Relaxed structures from a DFT study of cyclo[CH2CH2CH2CH2CH] adsorbed on Si-terminated TaSi2(10-12)

They can include metastable forms and reference structures, such as a clean host or a free molecule. Learned potentials proposed many of the starting structures, and made any amorphous part.

A slab (C5H9Si60Ta27), relaxed in rev-vdW-DF2 with the first 45 atoms held:
101
Lattice="14.3049 0 0 -4.6427 10.6756 0 0 0 25" pbc="T T F"
Si 10.787 1.638 6
Si 6.519 2.264 6.038
Si -0.298 5.197 6
Si 9.74 5.822 6.038
Si 2.923 8.755 6
Si -1.344 9.381 6.038
Si 13.721 0.529 6.488
Si 2.636 4.087 6.488
Si 5.857 7.646 6.488
Ta 8.317 0.564 6.88
Si 4.068 1.101 6.86
Ta 11.538 4.123 6.88
Si 7.289 4.66 6.86
Ta 0.454 7.681 6.88
Si 10.509 8.218 6.86
Ta 0.257 3.004 7.31
Ta 3.478 6.563 7.31
Ta 6.698 10.121 7.31
Ta 1.67 0.107 7.74
Ta 4.891 3.665 7.74
Ta 8.112 7.224 7.74
Si 9.069 3.049 7.759
Si -2.015 6.607 7.759
Si 1.205 10.166 7.759
Si 12.182 1.921 8.132
Si 1.098 5.48 8.132
Si 4.319 9.038 8.132
Si 6.761 2.045 8.581
Si 2.493 2.671 8.62
Si 9.981 5.604 8.581
Si 5.714 6.229 8.62
Si -1.103 9.162 8.581
Si 8.935 9.788 8.62
Si 9.695 0.936 9.069
Si -1.389 4.494 9.069
Si 1.831 8.053 9.069
Si 0.042 1.508 9.442
Si 3.263 5.067 9.442
Si 6.483 8.625 9.442
Ta 4.291 0.971 9.461
Ta 7.512 4.53 9.461
Ta 10.733 8.088 9.461
Ta 10.536 3.411 9.891
Ta -0.548 6.97 9.891
Ta 2.672 10.528 9.891
Ta 11.954 0.513 10.298
Si 5.049 3.446 10.31
Ta 0.864 4.072 10.297
Si 8.262 6.998 10.3
Ta 4.084 7.631 10.3
Si -2.803 10.582 10.306
Si 8.179 2.324 10.695
Si 11.411 5.879 10.689
Si 0.314 9.438 10.694
Si 12.77 3.084 11.162
Si 1.689 6.642 11.174
Si 4.917 10.199 11.173
Si 2.711 2.471 11.252
Si 5.921 6.02 11.268
Si 9.127 9.587 11.326
Si 5.657 1.371 11.713
Si 8.866 4.909 11.707
Si -2.234 8.489 11.768
Ta 0.295 1.439 12.001
Ta 3.51 4.972 12.023
Ta 6.733 8.527 12.026
Si 10.396 1.929 12.208
Si -0.68 5.492 12.2
Si 2.539 9.046 12.207
Ta 9.765 7.318 12.337
Ta 3.342 0.24 12.361
Ta 6.545 3.789 12.384
Ta 7.918 0.916 12.839
Ta 11.132 4.472 12.831
Ta 0.045 8.037 12.844
Si 12.205 0.295 12.934
Si 1.129 3.83 12.943
Si 4.334 7.388 12.942
Si 4.147 2.668 13.243
Si 7.397 6.231 13.236
Si -3.677 9.886 13.295
Si 12.811 2.694 13.567
Si 8.864 3.315 13.621
Si 1.676 6.204 13.575
Si -2.217 6.833 13.614
Si 4.901 9.757 13.578
Si 1.002 10.433 13.609
H 8.288 9.435 15.175
C -3.834 9.701 15.203
H -3.01 9.003 15.451
H 0.403 1.142 15.572
H 9.16 8.056 15.84
C 9.152 9.157 15.802
H 2.097 0.697 15.872
C 1.059 0.342 15.965
C 9.027 9.814 17.206
H 8.143 10.47 17.232
C -3.997 10.651 17.393
H -3.203 10.039 17.854
H 0.492 0.854 18.036
H 8.898 9.069 18.003

A slab (C5H9Si60Ta27), relaxed in rev-vdW-DF2 with the first 45 atoms held:
101
Lattice="14.3049 0 0 -4.6427 10.6756 0 0 0 25" pbc="T T F"
Si 10.787 1.638 6
Si 6.519 2.264 6.038
Si -0.298 5.197 6
Si 9.74 5.822 6.038
Si 2.923 8.755 6
Si -1.344 9.381 6.038
Si 13.721 0.529 6.488
Si 2.636 4.087 6.488
Si 5.857 7.646 6.488
Ta 8.317 0.564 6.88
Si 4.068 1.101 6.86
Ta 11.538 4.123 6.88
Si 7.289 4.66 6.86
Ta 0.454 7.681 6.88
Si 10.509 8.218 6.86
Ta 0.257 3.004 7.31
Ta 3.478 6.563 7.31
Ta 6.698 10.121 7.31
Ta 1.67 0.107 7.74
Ta 4.891 3.665 7.74
Ta 8.112 7.224 7.74
Si 9.069 3.049 7.759
Si -2.015 6.607 7.759
Si 1.205 10.166 7.759
Si 12.182 1.921 8.132
Si 1.098 5.48 8.132
Si 4.319 9.038 8.132
Si 6.761 2.045 8.581
Si 2.493 2.671 8.62
Si 9.981 5.604 8.581
Si 5.714 6.229 8.62
Si -1.103 9.162 8.581
Si 8.935 9.788 8.62
Si 9.695 0.936 9.069
Si -1.389 4.494 9.069
Si 1.831 8.053 9.069
Si 0.042 1.508 9.442
Si 3.263 5.067 9.442
Si 6.483 8.625 9.442
Ta 4.291 0.971 9.461
Ta 7.512 4.53 9.461
Ta 10.733 8.088 9.461
Ta 10.536 3.411 9.891
Ta -0.548 6.97 9.891
Ta 2.672 10.528 9.891
Ta 11.947 0.514 10.299
Si 5.044 3.444 10.307
Ta 0.862 4.071 10.302
Si 8.27 7.001 10.307
Ta 4.086 7.634 10.306
Si -2.821 10.556 10.309
Si 8.175 2.331 10.7
Si 11.396 5.886 10.698
Si 0.317 9.434 10.694
Si 4.915 10.191 11.148
Si 2.704 2.461 11.232
Si 12.778 3.076 11.17
Si 1.694 6.636 11.179
Si 5.918 6.025 11.261
Si 9.144 9.577 11.259
Si 5.657 1.366 11.733
Si 8.867 4.923 11.709
Si -2.221 8.478 11.714
Ta 0.29 1.406 12.023
Ta 3.509 4.968 12.021
Ta 6.735 8.523 12.017
Si 10.387 1.922 12.188
Si -0.689 5.47 12.207
Si 2.522 9.047 12.214
Ta 3.307 0.243 12.385
Ta 6.536 3.797 12.375
Ta 9.759 7.348 12.384
Ta 7.935 0.906 12.848
Ta 11.123 4.458 12.834
Ta 0.038 8 12.819
Si 12.208 0.27 12.935
Si 1.138 3.799 12.948
Si 4.337 7.38 12.952
Si 4.099 2.689 13.23
Si 7.377 6.225 13.235
Si -3.705 9.785 13.239
Si 4.967 9.77 13.534
Si 12.764 2.643 13.574
Si 8.856 3.332 13.622
Si 1.631 6.15 13.577
Si -2.228 6.864 13.613
Si 0.924 10.358 13.603
H 7.528 0.947 14.9
C 6.57 0.353 15.116
H 2.19 8.852 15.577
H 5.975 2.37 15.807
H 4.686 1.161 15.925
C 5.77 1.316 16.047
C 2.396 9.838 16.02
H 3.49 9.905 16.16
H 0.657 9.611 17.308
C 1.667 10.055 17.354
C 6.198 0.903 17.46
H 7.185 1.336 17.7
H 5.487 1.239 18.228
H 2.198 9.591 18.197

A slab (C5H9Si60Ta27), relaxed in rev-vdW-DF2 with the first 45 atoms held:
101
Lattice="14.3049 0 0 -4.6427 10.6756 0 0 0 25" pbc="T T F"
Si 10.787 1.638 6
Si 6.519 2.264 6.038
Si -0.298 5.197 6
Si 9.74 5.822 6.038
Si 2.923 8.755 6
Si -1.344 9.381 6.038
Si 13.721 0.529 6.488
Si 2.636 4.087 6.488
Si 5.857 7.646 6.488
Ta 8.317 0.564 6.88
Si 4.068 1.101 6.86
Ta 11.538 4.123 6.88
Si 7.289 4.66 6.86
Ta 0.454 7.681 6.88
Si 10.509 8.218 6.86
Ta 0.257 3.004 7.31
Ta 3.478 6.563 7.31
Ta 6.698 10.121 7.31
Ta 1.67 0.107 7.74
Ta 4.891 3.665 7.74
Ta 8.112 7.224 7.74
Si 9.069 3.049 7.759
Si -2.015 6.607 7.759
Si 1.205 10.166 7.759
Si 12.182 1.921 8.132
Si 1.098 5.48 8.132
Si 4.319 9.038 8.132
Si 6.761 2.045 8.581
Si 2.493 2.671 8.62
Si 9.981 5.604 8.581
Si 5.714 6.229 8.62
Si -1.103 9.162 8.581
Si 8.935 9.788 8.62
Si 9.695 0.936 9.069
Si -1.389 4.494 9.069
Si 1.831 8.053 9.069
Si 0.042 1.508 9.442
Si 3.263 5.067 9.442
Si 6.483 8.625 9.442
Ta 4.291 0.971 9.461
Ta 7.512 4.53 9.461
Ta 10.733 8.088 9.461
Ta 10.536 3.411 9.891
Ta -0.548 6.97 9.891
Ta 2.672 10.528 9.891
Ta 11.948 0.514 10.3
Si 5.06 3.464 10.307
Ta 0.87 4.072 10.299
Si 8.27 7.005 10.31
Ta 4.084 7.63 10.296
Si -2.822 10.557 10.301
Si 8.178 2.322 10.694
Si 11.4 5.882 10.695
Si 0.327 9.438 10.688
Si 12.78 3.082 11.173
Si 1.686 6.642 11.162
Si 4.91 10.2 11.173
Si 2.686 2.471 11.329
Si 5.932 6.029 11.251
Si 9.141 9.579 11.267
Si 8.877 4.929 11.714
Si -2.218 8.467 11.707
Si 5.629 1.372 11.767
Ta 0.292 1.409 12.027
Ta 3.517 4.999 12
Ta 6.731 8.531 12.023
Si 10.403 1.929 12.206
Si -0.688 5.488 12.208
Si 2.54 9.052 12.201
Ta 3.325 0.2 12.337
Ta 6.562 3.798 12.362
Ta 9.765 7.347 12.384
Ta 7.909 0.92 12.843
Ta 11.138 4.475 12.839
Ta 0.048 8.031 12.832
Si 12.197 0.27 12.942
Si 1.122 3.854 12.935
Si 4.349 7.391 12.941
Si 7.366 6.226 13.244
Si -3.688 9.788 13.234
Si 4.185 2.768 13.302
Si 12.764 2.639 13.578
Si 8.865 3.316 13.609
Si 1.728 6.254 13.567
Si -2.219 6.874 13.621
Si 4.898 9.764 13.575
Si 1.004 10.394 13.616
H 1.849 2.148 15.149
C 4.002 2.586 15.21
H 4.089 4.821 15.289
H 4.882 1.969 15.47
H 2.822 0.792 15.742
C 2.734 1.891 15.758
C 4.092 3.952 15.968
H 2.021 4.452 16.433
H 5.042 4.001 16.523
C 2.885 3.969 16.925
C 2.564 2.488 17.158
H 1.561 2.32 17.577
H 3.3 2.044 17.851
H 3.087 4.527 17.851

A slab (C5H9Si60Ta27), relaxed in rev-vdW-DF2 with the first 45 atoms held:
101
Lattice="14.3049 0 0 -4.6427 10.6756 0 0 0 25" pbc="T T F"
Si 10.787 1.638 6
Si 6.519 2.264 6.038
Si -0.298 5.197 6
Si 9.74 5.822 6.038
Si 2.923 8.755 6
Si -1.344 9.381 6.038
Si 13.721 0.529 6.488
Si 2.636 4.087 6.488
Si 5.857 7.646 6.488
Ta 8.317 0.564 6.88
Si 4.068 1.101 6.86
Ta 11.538 4.123 6.88
Si 7.289 4.66 6.86
Ta 0.454 7.681 6.88
Si 10.509 8.218 6.86
Ta 0.257 3.004 7.31
Ta 3.478 6.563 7.31
Ta 6.698 10.121 7.31
Ta 1.67 0.107 7.74
Ta 4.891 3.665 7.74
Ta 8.112 7.224 7.74
Si 9.069 3.049 7.759
Si -2.015 6.607 7.759
Si 1.205 10.166 7.759
Si 12.182 1.921 8.132
Si 1.098 5.48 8.132
Si 4.319 9.038 8.132
Si 6.761 2.045 8.581
Si 2.493 2.671 8.62
Si 9.981 5.604 8.581
Si 5.714 6.229 8.62
Si -1.103 9.162 8.581
Si 8.935 9.788 8.62
Si 9.695 0.936 9.069
Si -1.389 4.494 9.069
Si 1.831 8.053 9.069
Si 0.042 1.508 9.442
Si 3.263 5.067 9.442
Si 6.483 8.625 9.442
Ta 4.291 0.971 9.461
Ta 7.512 4.53 9.461
Ta 10.733 8.088 9.461
Ta 10.536 3.411 9.891
Ta -0.548 6.97 9.891
Ta 2.672 10.528 9.891
Ta 11.946 0.513 10.303
Si 5.05 3.442 10.307
Ta 0.866 4.075 10.305
Si 8.263 6.998 10.308
Ta 4.084 7.631 10.298
Si -2.819 10.561 10.307
Si 8.175 2.327 10.698
Si 11.401 5.874 10.692
Si 0.312 9.448 10.701
Si 1.693 6.631 11.147
Si 12.779 3.078 11.18
Si 9.145 9.577 11.231
Si 4.914 10.194 11.17
Si 2.698 2.466 11.261
Si 5.924 6.019 11.259
Si 5.647 1.363 11.709
Si 8.862 4.919 11.713
Si -2.207 8.484 11.735
Ta 0.289 1.409 12.02
Ta 3.515 4.964 12.016
Ta 6.732 8.524 12.023
Si 10.396 1.91 12.207
Si -0.7 5.488 12.214
Si 2.525 9.04 12.189
Ta 3.315 0.238 12.375
Ta 6.539 3.789 12.384
Ta 9.748 7.359 12.384
Ta 7.903 0.899 12.834
Ta 11.121 4.441 12.814
Si 12.224 0.24 12.948
Si 4.344 7.389 12.934
Ta 0.074 8.023 12.851
Si 1.118 3.823 12.95
Si 4.157 2.666 13.235
Si 7.381 6.226 13.239
Si -3.767 9.807 13.23
Si 1.762 6.222 13.533
Si 12.714 2.592 13.578
Si 8.856 3.306 13.613
Si -2.303 6.797 13.598
Si 4.901 9.761 13.574
Si 0.994 10.447 13.623
H -0.336 8.039 14.907
C -1.289 7.438 15.12
H -0.615 5.333 15.397
H -2.699 9.089 15.616
C -0.884 6.221 15.989
C -2.102 8.304 16.105
H 10.417 7.094 16.286
H 11.614 5.114 16.541
H 0.005 6.5 16.581
H -1.398 8.806 16.793
C -2.107 5.975 16.903
C -2.959 7.273 16.852
H -3.25 7.629 17.85
H -1.784 5.737 17.926

A slab (C5H9Si60Ta27), relaxed in rev-vdW-DF2 with the first 45 atoms held:
101
Lattice="14.3049 0 0 -4.6427 10.6756 0 0 0 25" pbc="T T F"
Si 10.787 1.638 6
Si 6.519 2.264 6.038
Si -0.298 5.197 6
Si 9.74 5.822 6.038
Si 2.923 8.755 6
Si -1.344 9.381 6.038
Si 13.721 0.529 6.488
Si 2.636 4.087 6.488
Si 5.857 7.646 6.488
Ta 8.317 0.564 6.88
Si 4.068 1.101 6.86
Ta 11.538 4.123 6.88
Si 7.289 4.66 6.86
Ta 0.454 7.681 6.88
Si 10.509 8.218 6.86
Ta 0.257 3.004 7.31
Ta 3.478 6.563 7.31
Ta 6.698 10.121 7.31
Ta 1.67 0.107 7.74
Ta 4.891 3.665 7.74
Ta 8.112 7.224 7.74
Si 9.069 3.049 7.759
Si -2.015 6.607 7.759
Si 1.205 10.166 7.759
Si 12.182 1.921 8.132
Si 1.098 5.48 8.132
Si 4.319 9.038 8.132
Si 6.761 2.045 8.581
Si 2.493 2.671 8.62
Si 9.981 5.604 8.581
Si 5.714 6.229 8.62
Si -1.103 9.162 8.581
Si 8.935 9.788 8.62
Si 9.695 0.936 9.069
Si -1.389 4.494 9.069
Si 1.831 8.053 9.069
Si 0.042 1.508 9.442
Si 3.263 5.067 9.442
Si 6.483 8.625 9.442
Ta 4.291 0.971 9.461
Ta 7.512 4.53 9.461
Ta 10.733 8.088 9.461
Ta 10.536 3.411 9.891
Ta -0.548 6.97 9.891
Ta 2.672 10.528 9.891
Ta 11.948 0.514 10.3
Si 5.06 3.464 10.307
Ta 0.869 4.072 10.299
Si 8.27 7.005 10.31
Ta 4.085 7.63 10.296
Si -2.822 10.557 10.3
Si 8.177 2.322 10.694
Si 11.4 5.882 10.695
Si 0.327 9.438 10.688
Si 12.78 3.082 11.174
Si 1.686 6.642 11.161
Si 4.91 10.2 11.173
Si 2.686 2.471 11.329
Si 5.932 6.029 11.251
Si 9.142 9.579 11.267
Si 8.877 4.929 11.714
Si -2.218 8.466 11.707
Si 5.629 1.373 11.768
Ta 0.292 1.409 12.027
Ta 3.517 4.999 12
Ta 6.731 8.531 12.023
Si 10.403 1.929 12.206
Si -0.688 5.488 12.208
Si 2.54 9.052 12.201
Ta 3.325 0.199 12.336
Ta 6.561 3.798 12.363
Ta 9.765 7.347 12.384
Ta 7.909 0.919 12.843
Ta 11.138 4.475 12.839
Ta 0.048 8.031 12.832
Si 12.197 0.27 12.942
Si 1.123 3.854 12.934
Si 4.349 7.391 12.941
Si 7.366 6.226 13.244
Si -3.688 9.788 13.234
Si 4.183 2.768 13.304
Si 12.763 2.639 13.578
Si 8.865 3.316 13.61
Si 1.729 6.255 13.566
Si -2.219 6.874 13.621
Si 4.899 9.764 13.575
Si 1.004 10.394 13.616
H 1.854 2.086 15.111
C 3.995 2.582 15.212
H 4.114 4.817 15.293
H 4.882 1.975 15.473
H 2.845 0.776 15.772
C 2.728 1.872 15.75
C 4.065 3.95 15.97
H 1.968 4.439 16.313
H 4.982 3.981 16.58
C 2.811 3.984 16.863
C 2.5 2.506 17.127
H 1.485 2.336 17.513
H 2.96 4.575 17.778
H 3.215 2.094 17.859
